Relaxed structures: P63/mcm Ta5N6(0001) on Pbcn W2C(010)

2 cells of Ta5N6(0001) on 2 of W2C(010), with [11-20] along [001]; the film is strained by +5.0% and +0.4% in the plane and −2.0% along its normal. The learned potential PET-MAD placed the film on the substrate, for up to three pairs of terminations. DFT then relaxed up to 6 Å on each side of the interface, with the rest of the substrate held and the rest of the film rigid, and the same atoms of each slab alone.

The interface (16 C, 36 N, 30 Ta and 32 W atoms), relaxed in r2SCAN+rVV10:
114
Lattice="0 5.1941 0 -9.4096 0 0 0 0 40.32" pbc="T T F"
C -7.061 1.294 6.598
C -2.356 1.294 6.598
W -5.804 2.858 6.939
W -1.1 2.858 6.939
W -8.311 4.918 6.941
W -3.607 4.918 6.941
W -5.789 0.4 8.162
W -1.085 0.4 8.162
W -8.322 2.187 8.163
W -3.617 2.187 8.163
C -7.056 3.89 8.171
C -2.351 3.89 8.171
C -4.705 1.295 9.752
C 0 1.295 9.752
W -5.922 3.035 9.757
W -1.218 3.035 9.757
W -8.194 4.747 9.754
W -3.489 4.747 9.754
W -5.921 0.425 11.232
W -1.216 0.425 11.232
W -8.195 2.166 11.232
W -3.49 2.166 11.232
C -4.705 3.893 11.228
C 0 3.893 11.228
C -7.076 1.297 12.796
C -2.343 1.304 12.79
W -5.857 3.034 12.765
W -1.133 3.04 12.793
W -8.267 4.745 12.781
W -3.551 4.753 12.768
W -5.771 0.419 14.155
W -3.576 2.199 14.21
W -1.144 0.451 14.285
W -8.318 2.14 14.263
C -7.072 3.891 14.274
C -2.354 3.913 14.321
C -4.585 1.353 15.805
W -5.934 3.006 15.788
W -8.277 4.658 15.832
C -0.049 1.249 15.882
W -1.284 2.988 15.897
W -3.416 4.798 15.934
W -6.018 0.359 16.824
W -8.189 2.141 17.138
W -3.539 2.369 17.231
W -1.227 0.291 17.267
C -9.344 3.831 17.43
C -4.833 3.97 17.394
Ta -1.07 3.002 19.075
Ta -5.813 0.479 19.343
N -1.134 4.745 20.114
N -9.037 2.207 20.204
N -2.674 2.258 20.162
N -5.82 2.173 20.305
N -7.338 4.847 20.28
N -4.329 4.803 20.304
Ta -8.912 3.96 21.449
Ta -2.737 3.992 21.439
Ta -1.167 1.278 21.452
Ta -7.479 1.408 21.524
Ta -4.17 1.369 21.532
Ta -5.872 3.864 21.558
N -9.046 2.209 22.809
N -2.678 2.253 22.804
N -1.093 4.782 22.783
N -5.812 2.195 22.872
N -7.427 4.836 22.853
N -4.29 4.802 22.861
Ta -1.16 3.076 23.945
Ta -8.966 0.47 24.043
Ta -5.854 0.47 23.952
Ta -4.246 3.073 24.048
N -7.408 1.281 25.265
N -4.323 1.354 25.27
N -1.077 1.355 25.272
N -2.704 3.878 25.265
N -9.028 3.951 25.27
N -5.782 3.952 25.272
Ta -2.706 2.146 26.592
Ta -8.92 2.228 26.591
Ta -5.89 2.221 26.59
Ta -7.411 4.743 26.592
Ta -4.215 4.826 26.591
Ta -1.186 4.818 26.59
N -7.407 1.29 27.915
N -4.323 1.356 27.91
N -1.078 1.353 27.906
N -5.783 3.95 27.906
N -2.702 3.887 27.915
N -9.028 3.953 27.91
Ta -5.854 0.477 29.144
Ta -1.149 3.075 29.144
Ta -8.964 0.471 29.184
Ta -4.26 3.069 29.184
N -9.025 2.223 30.387
N -5.816 2.163 30.393
N -2.672 2.245 30.381
N -7.377 4.842 30.381
N -4.321 4.82 30.387
N -1.111 4.76 30.393
Ta -1.152 1.265 31.68
Ta -7.482 1.395 31.696
Ta -4.18 1.368 31.69
Ta -5.856 3.862 31.68
Ta -8.885 3.965 31.69
Ta -2.778 3.992 31.696
N -5.829 2.15 33.012
N -9.045 2.227 33.015
N -2.65 2.247 33.011
N -1.124 4.747 33.012
N -7.355 4.845 33.011
N -4.341 4.824 33.015
Ta -5.843 0.461 33.871
Ta -1.138 3.058 33.871

The strained slab of P63/mcm Ta5N6(0001) alone (36 N and 30 Ta atoms), relaxed in r2SCAN+rVV10:
66
Lattice="0 5.1941 0 -9.4096 0 0 0 0 28" pbc="T T F"
Ta -5.865 0.486 6.718
Ta -1.16 3.083 6.718
N -9.07 2.231 7.592
N -5.844 2.187 7.593
N -2.681 2.263 7.582
N -4.365 4.828 7.592
N -1.139 4.784 7.593
N -7.386 4.86 7.582
Ta -1.186 1.28 8.909
Ta -7.499 1.425 8.898
Ta -4.2 1.388 8.901
Ta -5.891 3.878 8.909
Ta -8.905 3.985 8.901
Ta -2.794 4.022 8.898
N -9.067 2.218 10.22
N -5.823 2.182 10.225
N -2.713 2.264 10.212
N -4.362 4.815 10.22
N -1.119 4.779 10.225
N -7.418 4.861 10.212
Ta -5.906 0.479 11.39
Ta -1.201 3.076 11.39
Ta -8.967 0.483 11.48
Ta -4.262 3.08 11.479
N -7.433 1.298 12.675
N -4.347 1.371 12.68
N -1.102 1.372 12.682
N -2.728 3.895 12.675
N -9.052 3.968 12.68
N -5.806 3.969 12.682
Ta -8.944 2.246 14.001
Ta -5.915 2.238 14
Ta -2.73 2.163 14.002
Ta -7.435 4.76 14.002
Ta -4.239 4.843 14.001
Ta -1.21 4.835 14
N -7.431 1.308 15.325
N -4.348 1.373 15.32
N -1.102 1.37 15.316
N -2.727 3.905 15.325
N -9.053 3.97 15.32
N -5.807 3.967 15.316
Ta -8.989 0.489 16.594
Ta -5.879 0.495 16.554
Ta -4.284 3.086 16.594
Ta -1.174 3.092 16.554
N -9.05 2.24 17.797
N -5.84 2.181 17.803
N -2.697 2.262 17.791
N -4.345 4.837 17.797
N -1.135 4.778 17.803
N -7.402 4.859 17.791
Ta -1.176 1.282 19.09
Ta -7.507 1.413 19.106
Ta -4.204 1.386 19.1
Ta -5.881 3.879 19.09
Ta -8.909 3.983 19.1
Ta -2.802 4.01 19.106
N -9.07 2.244 20.425
N -5.853 2.167 20.422
N -2.675 2.265 20.422
N -4.365 4.841 20.425
N -1.148 4.764 20.422
N -7.38 4.862 20.422
Ta -5.867 0.478 21.281
Ta -1.162 3.075 21.281

The interface (16 C, 36 N, 30 Ta and 32 W atoms), relaxed in r2SCAN+rVV10:
114
Lattice="0 5.1941 0 -9.4096 0 0 0 0 40.32" pbc="T T F"
C -7.062 3.896 6.647
C -2.357 3.896 6.647
W -6.066 0.396 6.933
W -1.361 0.396 6.933
W -8.04 2.192 6.937
W -3.335 2.192 6.937
C -4.706 1.294 8.274
C -0.001 1.294 8.274
W -5.897 3.009 8.281
W -1.192 3.009 8.281
W -8.216 4.775 8.282
W -3.511 4.775 8.282
W -5.91 0.425 9.803
W -1.205 0.425 9.803
W -8.207 2.167 9.801
W -3.502 2.167 9.801
C -4.705 3.893 9.79
C 0 3.893 9.79
C -7.057 1.299 11.34
C -2.352 1.299 11.34
W -5.844 3.02 11.314
W -1.139 3.02 11.314
W -8.271 4.77 11.316
W -3.566 4.77 11.316
W -5.893 0.418 12.842
W -1.149 0.416 12.839
W -8.274 2.154 12.849
W -3.533 2.18 12.807
C -7.138 3.908 12.831
C -2.33 3.883 12.798
W -5.802 3.037 14.189
C -4.686 1.292 14.336
W -3.5 4.792 14.309
C -0.025 1.248 14.399
W -1.234 2.993 14.413
W -8.213 4.735 14.506
W -5.967 0.469 15.786
W -3.501 2.189 15.84
C -4.641 3.966 15.8
W -1.284 0.365 15.894
W -8.523 2.023 16.117
C -0.084 3.88 16.055
W -6.257 3.117 16.756
W -3.511 4.682 17.409
C -7.018 1.328 17.476
C -2.576 1.303 17.459
W -1.453 3.078 17.455
W -8.227 4.843 17.527
Ta -1.233 0.541 18.941
Ta -5.867 3.147 19.237
N -1.169 2.341 19.883
N -8.933 4.957 19.912
N -2.742 4.9 20.009
N -7.352 2.299 20.195
N -4.33 2.322 20.152
N -5.863 4.855 20.188
Ta -8.961 1.503 21.256
Ta -2.779 1.462 21.294
Ta -1.12 3.992 21.262
Ta -5.814 1.359 21.435
Ta -7.515 4.067 21.394
Ta -4.21 4.096 21.389
N -1.185 2.285 22.598
N -2.626 4.91 22.638
N -9.034 4.972 22.612
N -7.414 2.304 22.726
N -4.261 2.329 22.719
N -5.874 4.886 22.741
Ta -1.12 0.588 23.812
Ta -5.842 3.161 23.814
Ta -7.452 0.573 23.889
Ta -2.725 3.171 23.885
N -8.989 1.381 25.115
N -5.911 1.455 25.122
N -2.665 1.454 25.12
N -4.285 3.978 25.115
N -7.37 4.051 25.12
N -1.206 4.052 25.122
Ta -4.282 2.246 26.442
Ta -7.478 2.328 26.441
Ta -1.098 2.321 26.44
Ta -8.987 4.843 26.442
Ta -5.803 4.918 26.44
Ta -2.773 4.925 26.441
N -8.991 1.39 27.765
N -5.91 1.452 27.756
N -2.665 1.455 27.76
N -4.286 3.987 27.765
N -1.206 4.049 27.756
N -7.37 4.053 27.76
Ta -7.433 0.571 29.034
Ta -1.134 0.577 28.994
Ta -5.839 3.174 28.994
Ta -2.729 3.168 29.034
N -7.372 2.323 30.237
N -4.316 2.344 30.231
N -1.173 2.263 30.243
N -9.021 4.941 30.231
N -5.877 4.86 30.243
N -2.668 4.92 30.237
Ta -5.837 1.365 31.53
Ta -8.915 1.495 31.546
Ta -2.808 1.468 31.54
Ta -1.132 3.961 31.53
Ta -7.513 4.065 31.54
Ta -4.211 4.092 31.546
N -1.159 2.249 32.862
N -7.352 2.326 32.865
N -4.338 2.347 32.861
N -5.864 4.847 32.862
N -9.043 4.944 32.861
N -2.648 4.923 32.865
Ta -1.146 0.56 33.721
Ta -5.85 3.157 33.721
